Relaxed surfaces of Fe3Si (Pm-3n)

Miller indices refer to the conventional cell with roughly a = 4.5 Å. A slab's termination, or an adsorbate's site, needn't be the most stable one. Unless it was free, the lattice is the bulk crystal's, which may come from another functional.

A (211) slab (36 Fe and 12 Si atoms, net moment 93.4 μB), relaxed in r2SCAN:
48
Lattice="6.4051 0 0 0 7.8446 0 0 0 24.3095" pbc="T T F"
Fe 2.108 3.502 7.249
Fe 4.297 7.424 7.249
Fe 1.734 0.486 7.474
Fe 4.671 4.408 7.474
Si 6.271 2.538 7.62
Si 0.134 6.461 7.62
Fe 3.843 2.07 8.074
Fe 2.562 5.992 8.074
Fe 5.557 0.689 8.968
Fe 0.848 4.611 8.968
Fe 1.57 1.934 9.312
Fe 4.835 5.856 9.312
Si 3.218 0.047 9.47
Si 3.187 3.969 9.47
Fe 5.595 3.319 9.879
Fe 0.81 7.241 9.879
Fe 3.992 1.996 10.787
Fe 2.413 5.918 10.787
Si 6.391 1.315 11.23
Fe 1.576 3.254 11.23
Si 0.014 5.237 11.23
Fe 4.829 7.176 11.23
Fe 2.396 0.67 11.712
Fe 4.009 4.592 11.712
Fe 5.598 3.252 12.597
Fe 0.807 7.174 12.597
Fe 4.779 0.668 13.08
Si 3.188 2.608 13.079
Fe 1.626 4.59 13.08
Si 3.217 6.53 13.079
Fe 0.789 1.927 13.523
Fe 5.616 5.849 13.523
Fe 2.392 0.604 14.43
Fe 4.013 4.526 14.43
Si 0.016 3.876 14.839
Si 6.389 7.798 14.839
Fe 4.773 1.988 14.998
Fe 1.632 5.911 14.998
Fe 2.355 3.234 15.341
Fe 4.051 7.156 15.341
Fe 0.641 1.852 16.236
Fe 5.764 5.775 16.236
Si 3.068 1.384 16.689
Si 3.337 5.306 16.689
Fe 4.936 3.436 16.835
Fe 1.469 7.359 16.835
Fe 5.31 0.421 17.061
Fe 1.095 4.343 17.061

A (210) slab (36 Fe and 12 Si atoms, net moment 93.4 μB), relaxed in r2SCAN with the first 18 atoms held:
48
Lattice="4.5291 0 0 0 10.1273 0 0 0 25.7864" pbc="T T F"
Si 0 8.102 10.615
Fe 0 2.025 11.121
Si 2.265 1.013 11.627
Fe 2.265 3.545 11.627
Fe 1.132 6.076 11.627
Fe 3.397 6.076 11.627
Fe 2.265 8.608 11.627
Fe 0 0 12.134
Si 0 4.051 12.64
Fe 0 8.102 13.146
Fe 1.132 2.025 13.653
Fe 3.397 2.025 13.653
Fe 2.265 4.557 13.653
Si 2.265 7.089 13.653
Fe 2.265 9.621 13.653
Fe 0 6.076 14.159
Si 0 0 14.666
Fe 0 4.051 15.172
Fe 0 0.224 7.188
Fe 2.265 1.477 7.509
Fe 2.265 6.423 7.535
Si 2.265 9.154 7.544
Fe 1.154 4.067 7.785
Fe 3.375 4.067 7.785
Fe 0 8.247 8.125
Si 0 2.059 8.651
Fe 0 6.099 8.998
Fe 2.265 7.618 9.51
Fe 1.133 0.011 9.623
Fe 3.396 0.011 9.623
Fe 2.265 2.517 9.58
Si 2.265 5.117 9.702
Fe 0 4.091 10.148
Si 2.265 3.008 15.595
Fe 2.265 5.59 15.714
Fe 1.13 8.104 15.668
Fe 3.399 8.104 15.668
Fe 2.265 0.507 15.779
Fe 0 1.982 16.11
Si 0 6.03 16.667
Fe 0 10.101 17.288
Fe 1.149 4.021 17.521
Fe 3.38 4.021 17.521
Si 2.265 9.075 17.711
Fe 2.265 1.678 17.831
Fe 2.265 6.618 17.78
Fe 0 7.908 18.08
Si 0 2.147 18.512

A (100) slab (36 Fe and 12 Si atoms, net moment 92.8 μB), relaxed in r2SCAN:
48
Lattice="6.4051 0 0 0 6.4051 0 0 0 27.7273" pbc="T T F"
Fe 1.601 1.601 7.111
Si 3.209 3.209 8.217
Si 6.399 6.399 8.217
Fe 3.964 0.833 8.362
Fe 5.644 2.37 8.362
Fe 0.833 3.964 8.362
Fe 2.37 5.644 8.362
Fe 4.804 4.804 9.139
Fe 1.601 1.601 9.341
Fe 5.605 0.798 10.502
Fe 4.003 2.405 10.502
Si 6.404 3.204 10.546
Fe 2.405 4.003 10.502
Fe 0.798 5.605 10.502
Si 3.204 6.404 10.546
Fe 4.804 4.804 11.525
Fe 1.601 1.601 11.631
Fe 4.008 0.8 12.747
Fe 5.6 2.402 12.747
Si 3.204 3.204 12.743
Fe 0.8 4.008 12.747
Fe 2.402 5.6 12.747
Si 6.404 6.404 12.743
Fe 4.804 4.804 13.829
Fe 1.601 1.601 13.898
Si 3.201 0.001 14.984
Fe 5.605 0.806 14.98
Fe 4.003 2.397 14.98
Si 0.001 3.201 14.984
Fe 2.397 4.003 14.98
Fe 0.806 5.605 14.98
Fe 4.804 4.804 16.097
Fe 1.601 1.601 16.203
Si 0.001 0.001 17.181
Fe 4 0.8 17.226
Fe 5.607 2.402 17.226
Si 3.201 3.201 17.181
Fe 0.8 4 17.226
Fe 2.402 5.607 17.226
Fe 4.804 4.804 18.386
Fe 1.601 1.601 18.588
Fe 5.572 0.761 19.365
Fe 4.035 2.442 19.365
Fe 2.442 4.035 19.365
Fe 0.761 5.572 19.365
Si 3.196 0.006 19.51
Si 0.006 3.196 19.51
Fe 4.804 4.804 20.616

A (311) slab (48 Fe and 16 Si atoms, net moment 124.5 μB), relaxed in r2SCAN with the first 21 atoms held:
64
Lattice="6.4051 0 0 3.2025 10.6216 0 0 0 25.0646" pbc="T T F"
Si 3.203 6.759 10.825
Fe 4.003 0.724 11.167
Fe 7.206 6.035 11.167
Fe 8.006 8.69 11.167
Si 0 0 11.508
Fe 1.601 1.931 11.849
Fe 2.402 4.587 11.849
Fe 5.604 9.897 11.849
Si 6.405 3.862 12.191
Fe 4.003 3.138 12.532
Fe 4.804 5.794 12.532
Fe 4.003 8.449 12.532
Si 6.405 7.725 12.874
Fe 5.604 1.69 13.215
Fe 2.402 7.001 13.215
Fe 8.006 9.656 13.215
Si 3.203 0.966 13.556
Fe 0.801 0.241 13.898
Fe 1.601 2.897 13.898
Fe 7.206 5.552 13.898
Si 3.203 4.828 14.239
Fe 2.16 6.281 7.245
Fe 7.548 9.741 7.32
Si 3.361 8.563 7.466
Fe 4.915 10.471 7.673
Fe 5.78 8.115 7.848
Fe 2.057 2.84 7.927
Si 6.202 1.899 8.177
Fe 4.54 3.795 8.302
Fe 3.823 1.315 8.514
Fe 4.159 6.578 8.597
Si 6.47 5.795 8.764
Fe 8.018 7.743 8.988
Fe 2.48 5.074 9.21
Fe 8.769 10.429 9.194
Si 6.411 9.719 9.549
Fe 1.546 0.977 9.712
Fe 7.183 3.649 9.818
Fe 4.009 8.958 9.841
Si 3.174 2.907 10.222
Fe 4.841 4.788 10.411
Fe 5.587 2.198 10.546
Fe 5.635 7.504 10.477
Fe 5.586 9.386 14.521
Fe 5.636 4.08 14.577
Fe 4.811 6.77 14.654
Si 3.172 8.668 14.844
Fe 4.022 2.618 15.192
Fe 4.769 0.012 15.331
Fe 7.178 7.932 15.26
Si 6.439 1.891 15.509
Fe 2.373 1.168 15.864
Fe 2.461 6.49 15.859
Fe 1.667 3.931 16.104
Si 6.445 5.791 16.289
Fe 4.127 5.027 16.492
Fe 3.843 10.282 16.523
Fe 4.62 7.851 16.736
Si 6.254 9.729 16.886
Fe 8.512 8.75 17.131
Fe 5.775 3.468 17.167
Fe 4.953 1.103 17.385
Si 3.373 2.972 17.538
Fe 1.148 1.886 17.741

A (310) slab (48 Fe and 16 Si atoms, net moment 124.6 μB), relaxed in r2SCAN with the first 22 atoms held:
64
Lattice="4.5291 0 0 0 14.3222 0 0 0 25.5978" pbc="T T F"
Fe 1.132 9.309 11.009
Fe 3.397 9.309 11.009
Fe 0 1.074 11.367
Fe 2.265 11.816 11.367
Si 2.265 0 11.725
Si 0 7.161 11.725
Fe 2.265 2.506 12.083
Fe 0 13.248 12.083
Fe 1.132 5.013 12.441
Fe 3.397 5.013 12.441
Fe 2.265 7.519 12.799
Fe 0 11.1 12.799
Si 0 2.864 13.157
Si 2.265 10.026 13.157
Fe 0 8.951 13.515
Fe 2.265 12.532 13.515
Fe 1.132 0.716 13.873
Fe 3.397 0.716 13.873
Fe 2.265 3.223 14.231
Fe 0 6.803 14.231
Si 2.265 5.729 14.589
Si 0 12.89 14.589
Fe 0 14.209 7.238
Si 2.265 13.031 7.473
Si 0 5.566 7.616
Fe 2.265 1.131 7.704
Fe 0 12.047 7.95
Fe 1.147 3.585 8.343
Fe 3.382 3.585 8.343
Fe 2.265 5.944 8.362
Fe 0 9.784 8.69
Si 0 1.497 8.929
Si 2.265 8.618 8.863
Fe 2.265 11.114 9.024
Fe 0 7.512 9.14
Fe 1.134 13.659 9.637
Fe 3.395 13.659 9.637
Fe 2.265 1.794 9.909
Fe 0 5.385 10.021
Si 2.265 4.313 10.385
Si 0 11.509 10.35
Fe 2.265 6.805 10.565
Fe 0 3.237 10.716
Fe 0 4.645 14.928
Fe 2.265 8.254 14.985
Fe 1.132 10.728 15.292
Fe 3.397 10.728 15.292
Fe 0 2.488 15.626
Fe 2.265 13.214 15.758
Si 2.265 1.389 15.905
Si 0 8.543 15.99
Fe 2.265 3.957 16.441
Fe 0 0.326 16.47
Fe 1.136 6.435 16.623
Fe 3.393 6.435 16.623
Fe 0 12.4 17.037
Fe 2.265 8.956 17.199
Si 0 4.38 17.449
Si 2.265 11.409 17.488
Fe 0 10.183 17.664
Fe 1.135 2.184 17.916
Fe 3.394 2.184 17.916
Fe 2.265 14.134 17.882
Fe 2.265 5.161 18.378

A (311) slab (48 Fe and 16 Si atoms, net moment 124.6 μB), relaxed in r2SCAN with the first 24 atoms held:
64
Lattice="6.4051 0 0 3.2025 10.6216 0 0 0 24.7232" pbc="T T F"
Si 3.203 6.759 10.484
Fe 4.003 0.724 10.825
Fe 7.206 6.035 10.825
Fe 8.006 8.69 10.825
Si 0 0 11.167
Fe 1.601 1.931 11.508
Fe 2.402 4.587 11.508
Fe 5.604 9.897 11.508
Si 6.405 3.862 11.849
Fe 4.003 3.138 12.191
Fe 4.804 5.794 12.191
Fe 4.003 8.449 12.191
Si 6.405 7.725 12.532
Fe 5.604 1.69 12.874
Fe 2.402 7.001 12.874
Fe 8.006 9.656 12.874
Si 3.203 0.966 13.215
Fe 0.801 0.241 13.556
Fe 1.601 2.897 13.556
Fe 7.206 5.552 13.556
Si 3.203 4.828 13.898
Fe 5.604 4.104 14.239
Fe 4.804 6.759 14.239
Fe 5.604 9.415 14.239
Si 3.426 8.568 7.249
Fe 4.744 10.545 7.361
Fe 2.091 2.837 7.613
Fe 5.798 8.132 7.668
Si 6.251 1.818 7.816
Fe 4.656 3.716 8
Fe 3.855 1.341 8.191
Fe 4.176 6.53 8.217
Si 6.491 5.793 8.44
Fe 8.154 7.616 8.652
Fe 8.75 10.31 8.736
Fe 2.48 5.091 8.871
Si 6.423 9.754 9.181
Fe 1.558 0.967 9.409
Fe 7.181 3.648 9.466
Fe 4.021 8.982 9.572
Si 3.172 2.926 9.893
Fe 4.815 4.822 10.059
Fe 5.639 7.512 10.144
Fe 5.588 2.172 10.176
Si 3.183 8.671 14.519
Fe 4.012 2.634 14.884
Fe 7.165 7.926 14.93
Fe 7.982 10.615 15.006
Si 6.429 1.888 15.167
Fe 2.413 1.15 15.571
Fe 2.443 6.514 15.569
Fe 1.625 3.834 15.73
Si 6.406 5.702 15.929
Fe 4.104 5.002 16.139
Fe 3.885 10.316 16.179
Fe 4.662 7.813 16.346
Si 6.296 9.684 16.617
Fe 8.613 8.832 16.836
Fe 5.743 3.45 16.866
Fe 4.952 1.103 17.053
Si 3.359 3.009 17.267
Fe 1.142 1.889 17.421
Fe 1.989 5.32 17.514
Fe 6.822 7.439 17.452

A (100) slab (18 Fe and 6 Si atoms, net moment 46.3 μB), relaxed in r2SCAN with the first 8 atoms held:
24
Lattice="4.5291 0 0 0 4.5291 0 0 0 26.595" pbc="T T F"
Fe 0 2.265 11.599
Si 0 0 12.731
Fe 2.265 1.132 12.731
Fe 2.265 3.397 12.731
Fe 0 2.265 13.864
Fe 1.132 0 14.996
Fe 3.397 0 14.996
Si 2.265 2.265 14.996
Fe 0 2.265 7.07
Si 0 0 8.188
Fe 2.265 1.146 8.284
Fe 2.265 3.383 8.284
Fe 0 2.265 9.299
Fe 1.131 0 10.467
Fe 3.398 0 10.467
Si 2.265 2.265 10.522
Fe 0 2.265 16.182
Si 0 0 17.187
Fe 2.265 1.136 17.204
Fe 2.265 3.393 17.204
Fe 0 2.265 18.575
Fe 1.154 0 19.303
Fe 3.375 0 19.303
Si 2.265 2.265 19.475
